Relaxed structures from a DFT study of gaseous SnHBr3; name: tribromohydridotin

They can include metastable forms and fragments. An ion may have rearranged or come apart. Learned potentials proposed many of the starting structures.

The neutral form of SnHBr3 (3 Br, 1 H and 1 Sn atoms, singlet), relaxed in ωB97X-D3(BJ):
5
pbc="F F F"
Sn -0.181 -0.052 0.008
H -1.8 -0.518 0.087
Br 0.572 0.86 2.133
Br 0.159 1.651 -1.695
Br 1.25 -1.942 -0.534

The cation of SnHBr3 (3 Br, 1 H and 1 Sn atoms, charge +1, doublet), relaxed in ωB97X-D3(BJ):
5
pbc="F F F"
Sn -0.412 0.069 -0.186
H -1.947 -0.579 -0.025
Br 0.817 0.31 1.983
Br 0.122 1.836 -1.674
Br 1.42 -1.636 -0.098

The anion of SnHBr3 (3 Br, 1 H and 1 Sn atoms, charge -1, doublet), relaxed in ωB97X-D3(BJ):
5
pbc="F F F"
Sn -0.1 0.151 0.01
H 0.81 -1.315 -0.114
Br -0.906 0.185 -2.505
Br 1.93 1.679 0.707
Br -1.734 -0.7 1.901
